Relaxed structures from a DFT study of SiMe2Cl2 adsorbed on TiN(111), with a full layer of NH in the places of the next N

They can include metastable forms and reference structures, such as a clean host or a free molecule. Learned potentials proposed many of the starting structures, and made any amorphous part.

A slab (C2Cl2H18N48O12SiTi48), relaxed in r2SCAN+rVV10 with the first 48 atoms held:
131
Lattice="10.3475 0 0 -5.1737 8.9612 0 0 0 31" pbc="T T F"
O 1.725 0 5
O 6.898 0 5
O -0.862 1.494 5
O 4.311 1.494 5
O 1.725 2.987 5
O 6.898 2.987 5
O -0.862 4.481 5
O 4.311 4.481 5
O -3.449 5.974 5
O 1.725 5.974 5
O -0.862 7.468 5
O 4.311 7.468 5
Ti 3.449 0 5.95
Ti 8.623 0 5.95
Ti 0.862 1.494 5.95
Ti 6.036 1.494 5.95
Ti -1.725 2.987 5.95
Ti 3.449 2.987 5.95
Ti 0.862 4.481 5.95
Ti 6.036 4.481 5.95
Ti -1.725 5.974 5.95
Ti 3.449 5.974 5.95
Ti -4.311 7.468 5.95
Ti 0.862 7.468 5.95
N 0 0 7.17
N 5.174 0 7.17
N 2.587 1.494 7.17
N 7.761 1.494 7.17
N 0 2.987 7.17
N 5.174 2.987 7.17
N -2.587 4.481 7.17
N 2.587 4.481 7.17
N 0 5.974 7.17
N 5.174 5.974 7.17
N -2.587 7.468 7.17
N 2.587 7.468 7.17
Ti 1.725 0 8.389
Ti 6.898 0 8.389
Ti -0.862 1.494 8.389
Ti 4.311 1.494 8.389
Ti 1.725 2.987 8.389
Ti 6.898 2.987 8.389
Ti -0.862 4.481 8.389
Ti 4.311 4.481 8.389
Ti -3.449 5.974 8.389
Ti 1.725 5.974 8.389
Ti -0.862 7.468 8.389
Ti 4.311 7.468 8.389
N 3.449 0.001 9.611
N 8.623 0.001 9.61
N 0.863 1.494 9.611
N 6.035 1.494 9.61
N -1.724 2.987 9.61
N 3.448 2.987 9.612
N 0.863 4.48 9.612
N 6.036 4.48 9.61
N -1.724 5.974 9.61
N 3.449 5.974 9.611
N -4.311 7.468 9.61
N 0.862 7.467 9.61
Ti 5.174 0.001 10.832
Ti 10.347 -0.001 10.834
Ti 2.585 1.496 10.84
Ti 7.759 1.494 10.831
Ti 0.003 2.988 10.84
Ti 5.176 2.988 10.836
Ti -2.587 4.482 10.832
Ti 2.587 4.481 10.842
Ti -0.001 5.977 10.835
Ti 5.175 5.975 10.833
Ti -2.586 7.466 10.832
Ti 2.587 7.469 10.832
N 1.723 0.001 12.05
N 6.898 0 12.05
N -0.861 1.493 12.049
N 6.897 2.988 12.049
N -0.861 7.466 12.05
N 4.312 7.469 12.049
N 4.312 1.495 12.051
N 1.724 2.987 12.063
N -0.862 4.483 12.05
N 4.312 4.48 12.053
N -3.449 5.975 12.051
N 1.723 5.975 12.052
Ti 8.626 0.009 13.281
Ti 0.865 1.5 13.301
Ti 6.035 1.494 13.285
Ti 3.45 2.991 13.297
Ti 8.614 2.991 13.269
Ti 0.865 4.482 13.296
Ti 6.034 4.487 13.286
Ti -1.723 5.973 13.285
Ti 3.456 5.987 13.275
Ti -4.306 7.476 13.283
Ti 0.868 7.468 13.285
Ti -1.718 8.957 13.271
N -0.001 0.002 14.357
N 2.591 1.488 14.356
N 7.76 1.496 14.35
N -0.006 2.988 14.355
N 5.173 2.987 14.361
N -2.587 4.479 14.356
N 2.592 4.489 14.354
N 0 5.974 14.361
N 5.174 5.978 14.356
N -2.585 7.469 14.352
N 2.59 7.47 14.355
N -0.001 8.96 14.355
H 2.641 1.359 15.36
H 7.77 1.481 15.364
H -0.159 2.974 15.357
H 5.189 2.976 15.376
H 7.757 4.46 15.371
H 2.633 4.565 15.363
H -0.018 5.976 15.376
H 5.178 5.987 15.37
H -2.592 7.465 15.367
H 2.595 7.48 15.369
H -0.008 8.943 15.369
H 5.158 8.931 15.371
H 1.734 2.979 16.4
C 1.82 3.073 17.485
Cl 9.227 1.884 17.746
Cl -3.617 8.87 17.727
H 2.878 3.003 17.752
H 1.452 4.06 17.777
Si 0.855 1.754 18.335
C 0.912 1.81 20.181
H 1.942 1.713 20.53
H 0.51 2.758 20.544
H 0.325 0.999 20.613

A slab (C2Cl2H18N48O12SiTi48), relaxed in rev-vdW-DF2 with the first 48 atoms held:
131
Lattice="10.362 0 0 -5.181 8.9737 0 0 0 31.0434" pbc="T T F"
O 1.727 0 5.007
O 6.908 0 5.007
O -0.863 1.496 5.007
O 4.317 1.496 5.007
O 1.727 2.991 5.007
O 6.908 2.991 5.007
O -0.863 4.487 5.007
O 4.317 4.487 5.007
O -3.454 5.982 5.007
O 1.727 5.982 5.007
O -0.863 7.479 5.007
O 4.317 7.479 5.007
Ti 3.454 0 5.958
Ti 8.635 0 5.958
Ti 0.863 1.496 5.958
Ti 6.045 1.496 5.958
Ti -1.727 2.991 5.958
Ti 3.454 2.991 5.958
Ti 0.863 4.487 5.958
Ti 6.045 4.487 5.958
Ti -1.727 5.982 5.958
Ti 3.454 5.982 5.958
Ti -4.317 7.479 5.958
Ti 0.863 7.479 5.958
N 0 0 7.18
N 5.181 0 7.18
N 2.591 1.496 7.18
N 7.772 1.496 7.18
N 0 2.991 7.18
N 5.181 2.991 7.18
N -2.591 4.487 7.18
N 2.591 4.487 7.18
N 0 5.982 7.18
N 5.181 5.982 7.18
N -2.591 7.479 7.18
N 2.591 7.479 7.18
Ti 1.727 0 8.401
Ti 6.908 0 8.401
Ti -0.863 1.496 8.401
Ti 4.317 1.496 8.401
Ti 1.727 2.991 8.401
Ti 6.908 2.991 8.401
Ti -0.863 4.487 8.401
Ti 4.317 4.487 8.401
Ti -3.454 5.982 8.401
Ti 1.727 5.982 8.401
Ti -0.863 7.479 8.401
Ti 4.317 7.479 8.401
N 3.454 0.001 9.623
N 8.635 0.001 9.625
N 0.863 1.496 9.624
N 6.045 1.496 9.625
N -1.727 2.991 9.625
N 3.454 2.991 9.623
N 0.863 4.487 9.624
N 6.045 4.487 9.622
N -1.726 5.983 9.623
N 3.454 5.984 9.623
N -4.318 7.479 9.623
N 0.864 7.479 9.624
Ti 2.593 1.498 10.849
Ti 5.181 2.995 10.849
Ti -2.591 4.49 10.849
Ti 2.592 4.488 10.846
Ti -0.001 5.983 10.85
Ti 5.183 5.982 10.845
Ti -2.59 7.479 10.846
Ti 0.002 0.003 10.853
Ti 5.181 0.001 10.853
Ti 7.773 1.496 10.859
Ti 0.001 2.993 10.854
Ti 2.589 7.48 10.854
N 1.726 0.002 12.065
N 6.909 0 12.076
N -0.863 1.495 12.076
N 4.316 1.498 12.066
N 1.728 2.991 12.067
N 6.908 2.993 12.067
N -0.863 4.489 12.066
N 4.318 4.487 12.065
N -3.453 5.982 12.065
N 1.726 5.985 12.065
N -0.863 7.478 12.067
N 4.317 7.48 12.064
Ti 3.445 0.001 13.292
Ti 8.636 0.005 13.32
Ti 0.859 1.498 13.31
Ti 6.038 1.498 13.299
Ti -1.721 3.001 13.299
Ti 3.451 2.992 13.299
Ti 0.873 4.498 13.292
Ti 6.048 4.485 13.299
Ti -1.721 5.987 13.299
Ti 3.463 5.981 13.287
Ti 0.869 7.487 13.311
Ti 6.046 7.473 13.286
N 5.174 0.002 14.379
N 2.588 1.495 14.385
N 7.769 1.502 14.38
N 0.003 2.999 14.379
N 5.181 2.99 14.385
N -2.588 4.487 14.385
N 2.593 4.49 14.38
N 0.003 5.985 14.385
N 5.182 5.982 14.375
N -2.593 7.479 14.38
N 2.595 7.476 14.384
N 5.182 8.969 14.384
H 2.587 1.486 15.409
H 7.719 1.572 15.399
H 5.161 2.999 15.409
H 0.039 3.063 15.399
H 2.601 4.494 15.404
H 7.762 4.501 15.409
H -0.002 5.975 15.409
H 5.17 5.986 15.399
H 2.655 7.37 15.4
H -2.615 7.466 15.404
H 5.233 8.857 15.4
H -0.094 8.971 15.398
H -0.775 1.539 16.629
H 1.636 8.917 16.632
C 6.817 0.017 17.731
C -0.835 1.575 17.729
Cl 4.381 7.355 17.778
H 6.255 0.917 18.026
H -1.329 2.514 18.026
H 0.185 1.574 18.138
H 1.124 8.11 18.144
Si 8.563 0.118 18.357
Cl 8.544 0.154 20.426

A slab (C2Cl2H18N48O12SiTi48), relaxed in vdW-DF2 with the first 48 atoms held:
131
Lattice="10.6041 0 0 -5.3021 9.1834 0 0 0 31.7688" pbc="T T F"
O 1.768 0 5.124
O 7.069 0 5.124
O -0.883 1.531 5.124
O 4.418 1.531 5.124
O 1.768 3.061 5.124
O 7.069 3.061 5.124
O -0.883 4.592 5.124
O 4.418 4.592 5.124
O -3.535 6.122 5.124
O 1.768 6.122 5.124
O -0.883 7.653 5.124
O 4.418 7.653 5.124
Ti 3.534 0 6.098
Ti 8.837 0 6.098
Ti 0.883 1.531 6.098
Ti 6.186 1.531 6.098
Ti -1.768 3.061 6.098
Ti 3.534 3.061 6.098
Ti 0.883 4.592 6.098
Ti 6.186 4.592 6.098
Ti -1.768 6.122 6.098
Ti 3.534 6.122 6.098
Ti -4.418 7.653 6.098
Ti 0.883 7.653 6.098
N 0 0 7.348
N 5.302 0 7.348
N 2.651 1.531 7.348
N 7.953 1.531 7.348
N 0 3.061 7.348
N 5.302 3.061 7.348
N -2.651 4.592 7.348
N 2.651 4.592 7.348
N 0 6.122 7.348
N 5.302 6.122 7.348
N -2.651 7.653 7.348
N 2.651 7.653 7.348
Ti 1.768 0 8.597
Ti 7.069 0 8.597
Ti -0.883 1.531 8.597
Ti 4.418 1.531 8.597
Ti 1.768 3.061 8.597
Ti 7.069 3.061 8.597
Ti -0.883 4.592 8.597
Ti 4.418 4.592 8.597
Ti -3.535 6.122 8.597
Ti 1.768 6.122 8.597
Ti -0.883 7.653 8.597
Ti 4.418 7.653 8.597
N 3.535 0.001 9.847
N 8.837 0.001 9.849
N 0.883 1.531 9.848
N 6.186 1.53 9.849
N -1.767 3.061 9.849
N 3.535 3.061 9.847
N 0.884 4.592 9.847
N 6.186 4.591 9.846
N -1.767 6.122 9.847
N 3.535 6.123 9.847
N -4.418 7.654 9.847
N 0.884 7.654 9.848
Ti 0.002 0.003 11.105
Ti 5.303 0.001 11.105
Ti 2.654 1.532 11.102
Ti 7.955 1.53 11.11
Ti 0.001 3.062 11.106
Ti 5.302 3.065 11.101
Ti -2.652 4.595 11.102
Ti 2.652 4.592 11.098
Ti -0.001 6.122 11.103
Ti 5.304 6.122 11.097
Ti -2.65 7.654 11.099
Ti 2.65 7.654 11.106
N 1.768 0.001 12.344
N 4.418 1.532 12.345
N 1.768 3.061 12.346
N 7.069 3.063 12.346
N -0.884 4.593 12.346
N 4.419 4.591 12.343
N -3.534 6.122 12.343
N 1.767 6.123 12.344
N -0.883 7.652 12.346
N 4.418 7.654 12.342
N -0.883 1.53 12.353
N 1.768 9.182 12.352
Ti 3.527 0 13.61
Ti 8.838 0.005 13.632
Ti 0.88 1.533 13.623
Ti 6.181 1.533 13.613
Ti -1.761 3.07 13.613
Ti 3.533 3.062 13.615
Ti 0.892 4.602 13.61
Ti 6.19 4.59 13.616
Ti -1.762 6.127 13.615
Ti 3.543 6.121 13.602
Ti -4.416 7.648 13.602
Ti 0.889 7.661 13.623
N 5.297 0.001 14.694
N 2.649 1.529 14.698
N 7.951 1.535 14.694
N 0.003 3.067 14.693
N 5.302 3.06 14.697
N -2.65 4.592 14.698
N 2.653 4.594 14.693
N 0.003 6.124 14.698
N 5.303 6.121 14.688
N 2.655 7.649 14.695
N -2.653 7.653 14.693
N -5.3 9.179 14.695
H 2.651 1.524 15.717
H 7.914 1.586 15.71
H 0.026 3.107 15.711
H 5.289 3.066 15.717
H -2.657 4.601 15.717
H 2.661 4.6 15.713
H -0.002 6.116 15.717
H 5.292 6.129 15.707
H -2.671 7.645 15.713
H 2.697 7.569 15.71
H 5.346 9.099 15.709
H -0.058 9.181 15.711
H -0.825 1.586 17.088
H 1.711 9.12 17.096
Cl 4.544 7.535 18.119
C -0.86 1.578 18.181
C 1.741 9.14 18.189
H 6.475 0.823 18.539
H -1.362 2.489 18.521
H 0.162 1.584 18.563
H 1.26 8.236 18.568
Si 8.816 0.068 18.783
Cl 8.838 0.041 20.875
